Relaxed point defects in SbMg2Cu3O6 (C2/m)

Each is one defect in a periodic cell, named by the atoms that it adds and removes. Nearby atoms may have rearranged, and its site needn't be the most stable one. Unless it was free, the lattice is the bulk crystal's, which may come from another functional.

One Sb vacancy (Cu24Mg16O48Sb7, charge -5), relaxed in r2SCAN+rVV10:
95
Lattice="-10.6472 0 0.0274 -5.3236 9.226 0.0137 3.5722 0 -11.4618" pbc="T T T"
Mg -4.553 1.457 -11.436
Mg -9.877 7.765 -11.423
O -2.567 1.5 -10.431
O 0.026 3.149 -10.437
O -5.253 3.155 -10.393
O -2.702 4.568 -10.425
O -8.025 4.653 -10.412
O -10.576 6.067 -10.38
O -5.298 6.071 -10.425
O -7.892 7.722 -10.417
O -5.382 9.224 -10.413
O -8.085 1.761 -10.268
O -2.761 7.459 -10.281
O -10.383 9.224 -10.256
Cu 0.055 0 -8.615
Cu -2.71 1.421 -8.61
Cu -5.322 3.138 -8.572
Cu 0.087 3.146 -8.61
Cu -7.978 4.531 -8.584
Cu -2.656 4.691 -8.598
Cu -10.649 6.09 -8.558
Cu -5.236 6.075 -8.597
Cu -2.713 7.626 -8.553
Cu -8.036 7.804 -8.596
Cu -8.037 1.598 -8.54
Cu -10.513 9.224 -8.524
O 0.079 0 -6.772
O -2.7 1.491 -6.753
O -0.019 3.138 -6.756
O -5.267 0 -6.681
O -7.982 1.483 -6.688
O -5.346 3.121 -6.716
O -7.914 4.605 -6.723
O -2.591 4.621 -6.736
O -10.67 6.105 -6.702
O -5.343 6.088 -6.743
O -8.024 7.735 -6.739
O -2.659 7.742 -6.702
Mg -0.875 1.533 -5.759
Sb -3.535 0 -5.72
Sb 1.786 0 -5.732
Mg -6.198 1.534 -5.68
Mg -8.86 3.063 -5.704
Mg -3.536 3.076 -5.719
Sb -6.197 4.613 -5.712
Sb -0.874 4.612 -5.727
Mg -8.86 6.149 -5.707
Mg -3.537 6.162 -5.719
Mg -11.522 7.693 -5.666
Mg -6.198 7.693 -5.746
O -1.805 0 -4.759
O -7.152 0 -4.67
O -9.738 1.484 -4.723
O -4.373 1.49 -4.688
O -7.053 3.138 -4.683
O -1.726 3.121 -4.724
O -9.805 4.606 -4.688
O -4.482 4.62 -4.701
O -12.377 6.087 -4.669
O -7.051 6.105 -4.711
O -9.696 7.735 -4.674
O -4.415 7.742 -4.737
Cu -9.684 1.597 -2.871
Cu -1.75 3.137 -2.868
Cu -7.076 6.09 -2.855
Cu -4.361 7.628 -2.886
Cu -7.207 9.223 -2.889
Cu -7.13 0.001 -2.826
Cu -4.364 1.423 -2.83
Cu -7.156 3.148 -2.829
Cu -9.742 4.537 -2.826
Cu -4.419 4.687 -2.84
Cu -12.483 6.074 -2.815
Cu -9.684 7.801 -2.817
O -4.313 7.461 -1.158
O -7.338 9.222 -1.157
O -9.637 1.761 -1.143
O -4.505 1.5 -1.009
O -7.099 3.149 -1
O -1.822 3.155 -1.048
O -4.373 4.569 -1.012
O -9.696 4.653 -0.998
O -12.424 6.072 -0.987
O -7.145 6.067 -1.034
O -9.83 7.721 -0.995
O -12.34 9.224 -1
Mg -2.52 1.457 -0.005
Mg -10.648 2.921 0.025
Mg -5.323 3.072 0.012
Sb -7.983 4.611 0.017
Sb -2.661 4.609 0.005
Mg -10.647 6.149 0.025
Mg -5.323 6.3 0.01
Mg -7.844 7.764 0.011
Sb -10.647 9.224 0.024

One Sb vacancy (Cu24Mg16O48Sb7, charge -4, atomic moments summing to 0.9 μB), loosely relaxed in r2SCAN+rVV10:
95
Lattice="-10.6472 0 0.0274 -5.3236 9.226 0.0137 3.5722 0 -11.4618" pbc="T T T"
Mg -4.538 1.465 -11.434
Mg -9.861 7.758 -11.419
O -2.576 1.497 -10.431
O 0.034 3.144 -10.439
O -5.253 3.154 -10.393
O -8.023 4.642 -10.414
O -2.701 4.578 -10.427
O -10.577 6.067 -10.379
O -5.291 6.078 -10.423
O -7.899 7.725 -10.418
O -5.382 9.224 -10.408
O -8.074 1.742 -10.278
O -2.752 7.478 -10.29
O -10.407 9.225 -10.267
Cu -2.7 1.425 -8.608
Cu -8.029 1.579 -8.55
Cu -5.314 3.147 -8.571
Cu 0.073 3.152 -8.61
Cu -7.977 4.549 -8.585
Cu -2.656 4.674 -8.598
Cu -10.64 6.078 -8.557
Cu -5.251 6.07 -8.595
Cu -2.705 7.643 -8.563
Cu -8.024 7.799 -8.594
Cu -5.286 9.225 -8.595
Cu -10.52 9.225 -8.536
O 0.08 -0.001 -6.766
O -2.699 1.488 -6.752
O -0.018 3.136 -6.757
O -5.265 0 -6.693
O -7.987 1.482 -6.7
O -5.346 3.123 -6.717
O -7.913 4.605 -6.727
O -2.59 4.621 -6.74
O -10.67 6.103 -6.704
O -5.342 6.089 -6.742
O -8.022 7.737 -6.739
O -2.663 7.742 -6.713
Mg -0.876 1.534 -5.755
Sb -8.858 0 -5.707
Sb -3.539 -0.001 -5.721
Mg -6.197 1.533 -5.685
Mg -8.859 3.067 -5.706
Mg -3.536 3.076 -5.72
Sb -6.2 4.613 -5.713
Sb -0.874 4.613 -5.727
Mg -8.86 6.149 -5.707
Mg -3.536 6.159 -5.719
Mg -11.52 7.692 -5.67
Mg -6.2 7.691 -5.741
O -7.152 0 -4.673
O -1.809 0 -4.749
O -9.733 1.482 -4.713
O -4.374 1.489 -4.687
O -7.054 3.136 -4.682
O -1.727 3.122 -4.721
O -9.807 4.605 -4.686
O -4.484 4.621 -4.698
O -12.377 6.089 -4.669
O -7.051 6.103 -4.707
O -9.697 7.736 -4.673
O -4.41 7.744 -4.726
Cu -9.692 1.578 -2.863
Cu -1.758 3.147 -2.868
Cu -7.084 6.079 -2.854
Cu -4.371 7.647 -2.875
Cu -7.199 9.223 -2.879
Cu -7.111 0.001 -2.831
Cu -4.375 1.426 -2.832
Cu -7.144 3.153 -2.829
Cu -9.743 4.551 -2.828
Cu -4.42 4.673 -2.84
Cu -12.469 6.07 -2.816
Cu -9.695 7.797 -2.818
O -9.645 1.743 -1.136
O -4.324 7.481 -1.148
O -7.315 9.223 -1.147
O -4.497 1.497 -1.009
O -7.107 3.145 -1.001
O -1.821 3.154 -1.046
O -9.698 4.643 -1
O -4.374 4.58 -1.011
O -12.431 6.079 -0.987
O -7.145 6.067 -1.032
O -9.822 7.724 -0.995
O -12.339 9.225 -1.003
Mg -2.535 1.462 -0.007
Mg -10.646 2.936 0.025
Mg -5.323 3.072 0.012
Sb -7.987 4.611 0.018
Sb -2.66 4.612 0.005
Mg -10.646 6.149 0.025
Mg -5.323 6.285 0.013
Mg -7.859 7.758 0.008
Sb -10.645 9.224 0.024

One interstitial O atom (Cu24Mg16O49Sb8, charge -2), loosely relaxed in r2SCAN+rVV10:
97
Lattice="-10.6472 0 0.0274 -5.3236 9.226 0.0137 3.5722 0 -11.4618" pbc="T T T"
Sb 3.56 0.005 -11.45
Sb -1.762 0.001 -11.439
Mg 0.895 1.543 -11.447
Mg -7.084 3.087 -11.402
Mg -7.084 6.144 -11.403
Mg -9.753 7.687 -11.418
O -2.628 1.495 -10.461
O -5.22 3.099 -10.502
O 0.02 3.145 -10.483
O -2.699 4.615 -10.482
O -10.628 6.084 -10.455
O -5.22 6.131 -10.502
O -2.628 7.735 -10.461
O -5.367 0.017 -10.434
O -7.944 1.488 -10.407
O -8.101 4.615 -10.45
O -7.943 7.744 -10.408
O -5.366 9.213 -10.435
Cu -5.266 0.15 -8.583
Cu -7.972 1.461 -8.563
Cu -2.813 1.514 -8.604
Cu -5.142 2.959 -8.609
Cu 0.095 3.242 -8.62
Cu -8.187 4.609 -8.571
Cu -2.663 4.618 -8.623
Cu -10.561 5.983 -8.593
Cu -5.139 6.267 -8.609
Cu -2.811 7.707 -8.604
Cu -7.966 7.773 -8.565
Cu -5.266 9.075 -8.584
O -6.224 4.614 -8.225
O -0.038 3.121 -6.766
O -2.581 4.612 -6.775
O 0.089 0.016 -6.749
O -8.001 1.482 -6.728
O -2.665 1.458 -6.747
O -5.2 2.902 -6.73
O -8.173 4.611 -6.696
O -10.685 6.102 -6.739
O -5.201 6.321 -6.729
O -8 7.74 -6.73
O -2.665 7.765 -6.747
O -10.558 9.206 -6.72
Sb -6.193 4.611 -6.158
Mg -0.868 1.536 -5.764
Sb -0.88 4.612 -5.762
Sb -8.849 0.007 -5.716
Mg -6.175 1.54 -5.679
Mg -8.86 3.085 -5.664
Mg -3.535 3.064 -5.694
Mg -8.861 6.137 -5.665
Mg -3.535 6.159 -5.693
Mg -11.516 7.685 -5.736
Mg -6.175 7.683 -5.679
Sb -8.846 9.213 -5.716
O -7.007 3.179 -4.816
O -4.535 4.611 -4.827
O -7.008 6.043 -4.817
O -4.349 1.431 -4.651
O -9.713 1.49 -4.682
O -1.726 3.124 -4.719
O -12.374 6.098 -4.69
O -9.713 7.732 -4.682
O -12.454 9.224 -4.674
O -7.13 9.224 -4.687
O -9.875 4.611 -4.638
O -4.349 7.79 -4.649
Cu -7.009 3.259 -2.977
Cu -4.542 4.613 -2.983
Cu -7.009 5.969 -2.978
Cu -1.752 0.054 -2.868
Cu -9.819 1.452 -2.851
Cu -1.74 3.118 -2.884
Cu -12.388 6.109 -2.856
Cu -9.82 7.776 -2.851
Cu -4.401 1.41 -2.835
Cu -9.851 4.612 -2.819
Cu -4.4 7.817 -2.833
Cu -12.399 9.172 -2.841
O -7.127 3.154 -1.116
O -4.39 4.615 -1.115
O -7.128 6.077 -1.117
O -1.72 0.018 -1.029
O -9.832 1.482 -1.014
O -4.477 1.474 -1.01
O -1.818 3.111 -1.05
O -9.738 4.615 -0.994
O -12.466 6.121 -1.021
O -9.831 7.749 -1.014
O -4.478 7.757 -1.009
O -12.368 9.213 -1.002
Mg -7.99 1.548 -0.053
Sb -2.692 4.615 -0.06
Mg -7.99 7.683 -0.053
Mg -5.342 3.08 -0.041
Sb -7.988 4.616 -0.032
Mg -5.343 6.15 -0.042

One interstitial Mg atom (Cu24Mg17O48Sb8, charge +2), loosely relaxed in r2SCAN+rVV10:
97
Lattice="-10.6472 0 0.0274 -5.3236 9.226 0.0137 3.5722 0 -11.4618" pbc="T T T"
Sb -1.732 0.012 -11.446
O -7.926 1.477 -10.394
O -2.605 1.463 -10.399
O -5.273 3.133 -10.407
O 0.07 3.13 -10.413
O -2.712 4.617 -10.413
O -8.005 4.668 -10.378
O -10.581 6.092 -10.396
O -5.335 6.065 -10.39
O -7.871 7.671 -10.382
O -2.612 7.733 -10.415
O -10.686 9.213 -10.388
O -5.363 9.206 -10.399
Mg -7.064 6.114 -9.278
Cu -5.319 0.026 -8.568
Cu 0.03 0 -8.578
Cu -7.978 1.446 -8.56
Cu -2.646 1.515 -8.565
Cu 0.008 3.13 -8.58
Cu -5.317 3.159 -8.572
Cu -2.617 4.601 -8.58
Cu -10.641 6.068 -8.565
Cu -2.665 7.759 -8.579
Cu -8.242 8.161 -8.565
Cu -8.192 4.033 -8.536
Cu -4.707 6.091 -8.533
O -0.029 3.129 -6.753
O -7.905 4.616 -6.778
O -2.59 4.615 -6.751
O -5.35 6.11 -6.771
O -8.032 7.792 -6.761
O -5.255 0.028 -6.738
O 0.072 0.013 -6.749
O -8.012 1.487 -6.728
O -2.69 1.508 -6.734
O -5.348 3.142 -6.744
O -10.677 6.102 -6.739
O -2.694 7.755 -6.749
Sb -8.865 0.007 -5.688
Sb -3.548 0.031 -5.697
Mg -0.879 1.547 -5.704
Mg -6.207 1.55 -5.693
Mg -8.865 3.073 -5.679
Mg -3.54 3.092 -5.696
Sb -11.523 4.62 -5.701
Sb -6.2 4.622 -5.721
Mg -8.868 6.166 -5.73
Mg -3.538 6.164 -5.692
Mg -11.526 7.701 -5.703
Mg -6.206 7.706 -5.715
O -7.153 0.004 -4.675
O -1.832 0.008 -4.695
O -9.717 1.487 -4.668
O -4.4 1.505 -4.678
O -7.054 3.15 -4.69
O -1.724 3.151 -4.688
O -9.799 4.624 -4.709
O -4.497 4.631 -4.696
O -12.375 6.108 -4.693
O -7.062 6.107 -4.717
O -9.716 7.755 -4.698
O -4.4 7.75 -4.691
Cu -1.766 0.001 -2.856
Cu -9.698 4.528 -2.887
Cu -4.449 4.615 -2.854
Cu -12.517 6.065 -2.873
Cu -7.117 6.061 -2.861
Cu -4.441 7.774 -2.852
Cu -9.712 7.85 -2.874
Cu -9.757 1.449 -2.831
Cu -4.44 1.476 -2.84
Cu -7.078 3.165 -2.848
Cu -1.756 3.183 -2.848
Cu -12.409 9.21 -2.818
O -1.712 0.004 -1.013
O -9.788 1.468 -0.988
O -4.463 1.49 -0.996
O -7.125 3.108 -1.001
O -1.792 3.155 -0.996
O -9.674 4.542 -1.044
O -4.39 4.605 -1.008
O -12.522 6.096 -1.03
O -7.173 6.084 -1
O -4.482 7.736 -1.008
O -9.755 7.792 -1.034
O -12.34 9.188 -0.964
Mg -10.645 6.144 -0.482
Mg -7.986 1.52 0.018
Mg -2.653 1.536 0.004
Mg -10.639 3.05 0.021
Mg -5.324 3.068 0.01
Sb -7.979 4.581 0.009
Sb -2.685 4.612 0.002
Mg -5.334 6.15 -0.002
Mg -13.328 7.681 0.03
Mg -7.976 7.694 0.014
Sb -5.326 9.218 0.013

One interstitial Sb atom (Cu24Mg16O48Sb9, charge +3), loosely relaxed in r2SCAN+rVV10:
97
Lattice="-10.6472 0 0.0274 -5.3236 9.226 0.0137 3.5722 0 -11.4618" pbc="T T T"
O -5.355 0.005 -10.436
O -0.039 0.028 -10.443
O -7.915 1.47 -10.417
O -2.599 1.519 -10.442
O -5.266 3.144 -10.432
O 0.082 3.153 -10.446
O -8.033 4.646 -10.367
O -2.7 4.635 -10.435
O -10.572 6.104 -10.412
O -5.29 6.104 -10.438
O -2.591 7.746 -10.437
O -7.906 7.791 -10.413
Cu -5.306 0.023 -8.606
Cu 0.016 0.033 -8.615
Cu -7.991 1.199 -8.598
Cu -2.675 1.622 -8.614
Cu -5.307 3.134 -8.606
Cu 0.043 3.146 -8.617
Cu -7.87 3.51 -8.601
Cu -2.635 4.633 -8.612
Sb -8.067 5.978 -8.582
Cu -10.715 6.066 -8.579
Cu -5.355 6.069 -8.61
Cu -2.63 7.734 -8.609
Cu -7.833 8.445 -8.582
O -5.266 0.005 -6.775
O -8.042 1.453 -6.776
O -2.712 1.5 -6.785
O -5.385 3.14 -6.779
O -0.038 3.135 -6.789
O -7.928 4.619 -6.82
O -2.601 4.618 -6.787
O -5.399 6.089 -6.78
O -2.709 7.734 -6.781
O -8.035 7.767 -6.767
O -5.275 9.214 -6.771
O -10.674 6.09 -6.741
Sb -3.576 0.036 -5.717
Mg -6.233 1.532 -5.733
Mg -0.898 1.534 -5.747
Mg -8.91 3.043 -5.69
Mg -3.556 3.084 -5.733
Sb -6.202 4.603 -5.699
Sb -0.901 4.602 -5.733
Mg -3.546 6.152 -5.738
Mg -11.554 7.699 -5.714
Mg -6.221 7.7 -5.698
Sb -3.567 9.207 -5.725
Mg -8.927 6.174 -5.535
O -7.177 -0.001 -4.714
O -1.859 0.01 -4.727
O -9.746 1.463 -4.706
O -4.427 1.514 -4.722
O -7.098 3.136 -4.73
O -1.751 3.126 -4.726
O -9.832 4.589 -4.697
O -4.495 4.622 -4.724
O -12.383 6.093 -4.699
O -7.082 6.086 -4.715
O -4.415 7.72 -4.722
O -9.756 7.783 -4.692
Cu -7.097 0.007 -2.874
Cu -1.781 0.009 -2.884
Cu -9.765 1.445 -2.868
Cu -4.44 1.498 -2.882
Cu -7.124 3.17 -2.877
Cu -1.758 3.163 -2.881
Cu -9.763 4.558 -2.86
Cu -4.435 4.626 -2.883
Cu -12.438 6.078 -2.858
Cu -7.103 6.071 -2.864
Cu -9.757 7.843 -2.861
Cu -4.432 7.752 -2.88
O -7.02 0.021 -1.033
O -1.7 0.01 -1.044
O -9.781 1.477 -1.029
O -4.452 1.528 -1.041
O -7.133 3.148 -1.032
O -1.781 3.152 -1.03
O -9.699 4.607 -1.023
O -4.383 4.634 -1.042
O -12.445 6.106 -1.003
O -7.15 6.111 -1.023
O -4.46 7.737 -1.039
O -9.768 7.793 -1.03
Mg -10.601 6.189 -0.155
Sb -2.682 4.617 -0.059
Sb -5.305 0.052 -0.042
Mg -7.98 1.548 -0.02
Mg -2.645 1.546 -0.03
Mg -10.617 3.056 -0.05
Mg -5.324 3.099 -0.026
Sb -7.98 4.621 -0.015
Mg -5.334 6.167 -0.035
Mg -13.303 7.72 -0.019
Mg -7.973 7.713 -0.005
Sb -5.31 9.222 -0.032

O in place of one Cu atom (Cu23Mg16O49Sb8, charge -3), loosely relaxed in r2SCAN+rVV10:
96
Lattice="-10.6472 0 0.0274 -5.3236 9.226 0.0137 3.5722 0 -11.4618" pbc="T T T"
Sb -7.051 0.004 -11.411
Mg 0.933 1.547 -11.437
Mg -7.053 3.097 -11.406
Sb -9.665 4.612 -11.4
Mg -7.052 6.129 -11.407
Mg -9.715 7.68 -11.41
Sb -7.051 9.222 -11.411
O -7.959 4.613 -10.541
O -5.33 0.007 -10.411
O -7.906 1.477 -10.397
O -2.572 1.488 -10.42
O -5.201 3.123 -10.442
O 0.081 3.122 -10.438
O -2.647 4.613 -10.434
O -10.566 6.103 -10.412
O -5.201 6.104 -10.442
O -7.906 7.748 -10.397
O -2.573 7.739 -10.42
O -5.329 9.218 -10.412
Cu 0.038 0.031 -8.576
Cu -8.03 1.421 -8.559
Cu -2.621 1.48 -8.566
Cu -5.087 2.947 -8.612
Cu 0.12 3.187 -8.557
Cu -2.609 4.614 -8.584
Cu -5.088 6.281 -8.613
Cu -2.623 7.748 -8.566
Cu -8.027 7.805 -8.559
Cu -10.524 6.038 -8.53
Cu -10.61 9.188 -8.547
O -9.005 4.613 -8.222
O -5.191 2.868 -6.813
O -8.441 4.614 -6.829
O -5.192 6.359 -6.814
O 0.049 0.038 -6.729
O -8.05 1.473 -6.725
O -2.673 1.455 -6.72
O -0.118 3.078 -6.686
O -2.605 4.614 -6.744
O -10.765 6.149 -6.659
O -8.049 7.753 -6.726
O -2.673 7.773 -6.719
O -10.598 9.188 -6.7
Sb -6.225 4.614 -5.946
Sb 1.761 0.003 -5.724
Mg -6.218 1.546 -5.709
Mg -0.91 1.535 -5.686
Mg -8.919 3.063 -5.668
Mg -3.559 3.073 -5.703
Sb -0.903 4.614 -5.726
Mg -8.918 6.165 -5.668
Mg -3.56 6.154 -5.703
Mg -11.557 7.691 -5.658
Mg -6.217 7.681 -5.708
Sb -8.883 9.223 -5.698
O -7.172 0 -4.665
O -1.848 0.002 -4.678
O -4.399 1.457 -4.659
O -7.126 3.05 -4.688
O -1.773 3.134 -4.68
O -4.495 4.614 -4.724
O -12.421 6.092 -4.651
O -7.126 6.178 -4.687
O -4.399 7.769 -4.657
O -9.75 1.465 -4.643
O -9.88 4.614 -4.621
O -9.75 7.763 -4.644
Cu -7.102 3.077 -2.873
Cu -1.81 3.143 -2.858
Cu -4.395 4.615 -2.889
Cu -7.101 6.148 -2.872
Cu -7.09 0.043 -2.83
Cu -4.433 1.441 -2.832
Cu -9.731 1.463 -2.811
Cu -9.762 4.613 -2.813
Cu -12.459 6.083 -2.829
Cu -9.731 7.767 -2.812
Cu -4.432 7.781 -2.831
Cu -7.091 9.186 -2.83
O -7.011 0.004 -0.989
O -9.771 1.488 -0.974
O -4.446 1.465 -0.997
O -7.07 3.128 -1.019
O -1.808 3.081 -1.039
O -9.628 4.613 -1
O -4.315 4.613 -1.03
O -12.456 6.145 -1.01
O -7.07 6.098 -1.019
O -9.772 7.738 -0.975
O -4.445 7.761 -0.997
O -7.011 9.223 -0.989
Mg -7.947 1.545 0.015
Mg -5.263 3.084 0.013
Sb -7.928 4.613 0.009
Mg -5.263 6.143 0.013
Mg -7.947 7.681 0.013

O in place of one Cu atom (Cu23Mg16O49Sb8, charge -2, atomic moments summing to 0.9 μB), loosely relaxed in r2SCAN+rVV10:
96
Lattice="-10.6472 0 0.0274 -5.3236 9.226 0.0137 3.5722 0 -11.4618" pbc="T T T"
Sb -7.047 0.003 -11.418
Mg 0.938 1.546 -11.44
Mg -7.05 3.095 -11.412
Mg -1.685 3.084 -11.439
Sb -9.655 4.613 -11.403
Mg -7.05 6.131 -11.412
Mg -1.685 6.142 -11.439
Mg -9.709 7.68 -11.413
Sb -7.047 9.223 -11.418
O -7.952 4.613 -10.537
O -5.328 0.006 -10.413
O -7.9 1.473 -10.397
O -2.569 1.487 -10.421
O -5.2 3.125 -10.437
O 0.097 3.127 -10.429
O -2.649 4.613 -10.43
O -10.551 6.098 -10.402
O -5.2 6.101 -10.437
O -2.57 7.739 -10.422
O -7.9 7.753 -10.398
O -5.328 9.22 -10.413
Cu 0.031 0.008 -8.581
Cu -8.015 1.415 -8.56
Cu -2.646 1.467 -8.575
Cu -5.143 3.029 -8.601
Cu 0.168 3.209 -8.558
Cu -2.625 4.613 -8.584
Cu -5.143 6.199 -8.601
Cu -8.013 7.811 -8.56
Cu -2.651 7.759 -8.575
Cu -10.616 9.216 -8.553
Cu -10.478 6.017 -8.531
O -8.886 4.615 -8.156
O -5.275 2.992 -6.785
O -8.271 4.613 -6.78
O -5.276 6.236 -6.786
O 0.041 0.016 -6.735
O -8.055 1.473 -6.722
O -2.701 1.47 -6.73
O -0.097 3.093 -6.693
O -2.617 4.614 -6.743
O -10.745 6.135 -6.665
O -8.055 7.754 -6.722
O -2.702 7.757 -6.73
O -10.606 9.211 -6.708
Sb -6.228 4.614 -5.843
Sb -3.57 0.004 -5.712
Mg -6.23 1.542 -5.714
Mg -0.916 1.538 -5.703
Mg -8.926 3.055 -5.665
Mg -3.566 3.076 -5.711
Sb -0.908 4.613 -5.727
Mg -8.926 6.172 -5.665
Mg -3.566 6.151 -5.711
Mg -11.563 7.69 -5.676
Mg -6.23 7.685 -5.713
Sb -3.57 9.223 -5.711
O -1.856 0.002 -4.687
O -9.755 1.461 -4.651
O -4.415 1.475 -4.673
O -7.115 3.081 -4.695
O -1.779 3.135 -4.689
O -4.518 4.614 -4.716
O -12.427 6.092 -4.661
O -7.115 6.146 -4.695
O -9.755 7.767 -4.651
O -4.415 7.752 -4.673
O -12.503 9.225 -4.659
O -9.87 4.613 -4.637
Cu -7.09 3.108 -2.867
Cu -1.808 3.135 -2.863
Cu -4.412 4.614 -2.872
Cu -7.09 6.116 -2.867
Cu -7.093 0.026 -2.836
Cu -9.741 1.451 -2.817
Cu -4.436 1.454 -2.839
Cu -9.744 4.613 -2.823
Cu -12.457 6.091 -2.836
Cu -9.741 7.778 -2.817
Cu -4.434 7.771 -2.839
Cu -7.093 9.203 -2.836
O -7.008 0.004 -0.996
O -9.767 1.487 -0.981
O -4.442 1.469 -1.002
O -7.067 3.129 -1.018
O -1.803 3.083 -1.045
O -9.621 4.613 -1.007
O -4.31 4.613 -1.022
O -12.451 6.144 -1.018
O -7.067 6.097 -1.018
O -9.767 7.739 -0.982
O -4.442 7.757 -1.002
O -7.008 9.222 -0.997
Mg -7.945 1.544 0.014
Sb -7.925 4.613 0.009
Mg -7.945 7.682 0.013

O in place of one Mg atom (Cu24Mg15O49Sb8, charge -2), loosely relaxed in r2SCAN+rVV10:
96
Lattice="-10.6472 0 0.0274 -5.3236 9.226 0.0137 3.5722 0 -11.4618" pbc="T T T"
Sb -7.082 0.047 -11.423
Sb -1.786 0.011 -11.436
Mg 0.925 1.499 -11.38
Mg -4.475 1.589 -11.436
Sb -4.443 4.609 -11.429
Mg -7.055 6.154 -11.423
Mg -1.749 6.167 -11.446
Mg -9.765 7.727 -11.416
Mg -4.398 7.68 -11.418
Sb -9.66 4.698 -11.33
O -5.365 0.017 -10.383
O -2.612 1.509 -10.423
O 0.089 3.147 -10.448
O -2.673 4.633 -10.442
O -5.239 6.124 -10.373
O -10.632 6.157 -10.37
O -2.583 7.732 -10.405
O -7.949 7.785 -10.384
O -5.393 9.219 -10.4
O -8.028 1.333 -10.321
O -5.119 3.145 -10.346
O -8.088 4.961 -10.218
Cu -2.681 1.434 -8.607
Cu -5.259 3.198 -8.553
Cu 0.091 3.161 -8.623
Cu -2.628 4.662 -8.617
Cu -2.599 7.759 -8.573
Cu -5.282 9.183 -8.575
Cu -7.954 1.379 -8.53
Cu -7.953 4.755 -8.458
Cu -5.285 6.073 -8.544
Cu -10.618 6.166 -8.543
Cu -7.962 7.746 -8.548
Cu -10.629 9.207 -8.542
O -2.672 1.44 -6.775
O 0.064 3.147 -6.794
O -2.55 4.656 -6.781
O -7.963 1.471 -6.693
O -5.33 3.128 -6.713
O -10.614 6.128 -6.701
O -5.312 6.085 -6.697
O -7.976 7.715 -6.699
O -2.641 7.733 -6.719
O -10.55 9.204 -6.697
O -5.206 9.187 -6.737
O -7.871 4.606 -6.641
Mg -0.829 1.516 -5.819
Mg -3.507 3.069 -5.801
Mg -6.162 1.527 -5.694
Mg -8.82 3.062 -5.676
Sb -11.472 4.62 -5.746
Sb -6.152 4.605 -5.658
Mg -3.497 6.145 -5.699
Mg -11.49 7.681 -5.655
Mg -6.162 7.676 -5.686
Sb -14.148 9.211 -5.673
Sb -8.83 9.208 -5.693
Mg -8.818 6.141 -5.647
O -1.683 3.088 -4.9
O -1.784 0.003 -4.711
O -9.706 1.472 -4.701
O -4.349 1.478 -4.701
O -7.005 3.109 -4.656
O -9.793 4.591 -4.68
O -4.421 4.591 -4.677
O -12.336 6.061 -4.662
O -4.351 7.733 -4.672
O -7 6.097 -4.644
O -9.677 7.736 -4.648
O -12.439 9.216 -4.648
Cu -2.004 2.87 -3.167
Cu -9.762 1.378 -2.859
Cu -7.095 0.01 -2.819
Cu -4.445 1.426 -2.848
Cu -7.067 3.149 -2.822
Cu -4.319 4.627 -2.822
Cu -9.7 4.685 -2.843
Cu -12.402 6.076 -2.811
Cu -7.061 6.085 -2.803
Cu -9.733 7.774 -2.804
Cu -4.421 7.772 -2.822
Cu -7.065 9.215 -2.84
O -2.435 2.624 -1.493
O -9.726 1.357 -1.06
O -9.608 4.815 -1.052
O -7.067 0.011 -0.989
O -4.558 1.458 -1.013
O -7.118 3.145 -1.006
O -4.29 4.656 -0.981
O -7.103 6.105 -0.978
O -12.461 6.181 -0.982
O -4.484 7.74 -0.99
O -9.801 7.766 -0.972
O -7.042 9.165 -1.001
O -12.021 3.416 -0.739
Mg -5.3 3.105 -0.008

O in place of one Sb atom (Cu24Mg16O49Sb7, charge -1, atomic moments summing to 2 μB), loosely relaxed in r2SCAN+rVV10:
96
Lattice="-10.6472 0 0.0274 -5.3236 9.226 0.0137 3.5722 0 -11.4618" pbc="T T T"
Sb 0.927 4.568 -11.453
Mg -4.508 1.45 -11.434
Mg -9.771 7.698 -11.342
O -2.517 7.696 -10.514
O -2.581 1.46 -10.425
O -5.261 3.122 -10.388
O 0.037 3.114 -10.439
O -8.015 4.609 -10.414
O -2.708 4.573 -10.411
O -10.604 6.041 -10.395
O -5.223 6.092 -10.421
O -7.885 7.69 -10.398
O -5.368 9.17 -10.414
O -8.054 1.617 -10.298
O -10.344 9.192 -10.222
Cu -2.441 7.977 -8.662
Cu -2.679 1.432 -8.601
Cu -8.046 1.546 -8.558
Cu 0.052 3.145 -8.607
Cu -5.313 3.163 -8.562
Cu -7.956 4.571 -8.579
Cu -2.652 4.587 -8.581
Cu -10.644 6.053 -8.562
Cu -5.302 6.053 -8.587
Cu -7.969 7.764 -8.573
Cu -5.294 9.216 -8.592
Cu -10.497 9.208 -8.501
O 0.081 0.003 -6.766
O -2.705 1.491 -6.756
O -0.018 3.149 -6.761
O -2.68 7.782 -6.788
O -5.27 0.013 -6.685
O -7.997 1.496 -6.708
O -5.349 3.133 -6.719
O -7.906 4.619 -6.729
O -2.593 4.63 -6.743
O -10.673 6.108 -6.717
O -5.343 6.106 -6.738
O -8.019 7.747 -6.732
Mg -0.872 1.55 -5.758
Sb -8.861 0.013 -5.703
Sb -3.537 0.007 -5.716
Mg -6.202 1.55 -5.677
Mg -8.861 3.084 -5.703
Mg -3.537 3.087 -5.717
Sb -6.193 4.622 -5.706
Sb -0.881 4.623 -5.728
Mg -8.861 6.157 -5.703
Mg -3.537 6.178 -5.716
Mg -11.528 7.697 -5.682
Mg -6.193 7.698 -5.725
O -7.155 0.004 -4.67
O -1.804 0.014 -4.749
O -9.726 1.496 -4.698
O -4.371 1.491 -4.677
O -7.056 3.148 -4.672
O -1.724 3.133 -4.716
O -9.815 4.619 -4.678
O -4.482 4.63 -4.691
O -12.378 6.106 -4.669
O -7.048 6.108 -4.69
O -9.702 7.747 -4.674
O -4.394 7.782 -4.646
Cu -1.759 3.165 -2.873
Cu -4.424 4.587 -2.853
Cu -7.22 9.209 -2.905
Cu -4.403 1.433 -2.833
Cu -9.679 1.545 -2.848
Cu -7.125 3.143 -2.827
Cu -9.767 4.572 -2.827
Cu -12.417 6.053 -2.82
Cu -7.076 6.052 -2.846
Cu -9.755 7.763 -2.833
Cu -4.636 7.98 -2.771
Cu -12.427 9.217 -2.816
O -7.379 9.192 -1.185
O -9.668 1.617 -1.108
O -4.496 1.46 -1.009
O -7.113 3.114 -0.994
O -1.814 3.123 -1.048
O -9.707 4.609 -0.992
O -4.367 4.573 -1.023
O -7.118 6.041 -1.012
O -12.5 6.092 -0.986
O -9.839 7.689 -1.008
O -12.355 9.17 -0.994
O -4.559 7.696 -0.919
Mg -7.952 7.697 -0.066
Mg -2.567 1.451 -0.002
Mg -10.647 2.887 0.027
Mg -5.324 3.027 0.014
Sb -8.002 4.569 0.019
Mg -5.324 6.04 0.014
Mg -10.648 6.119 0.028
O -5.324 8.623 0.014
Sb -10.648 9.193 0.027
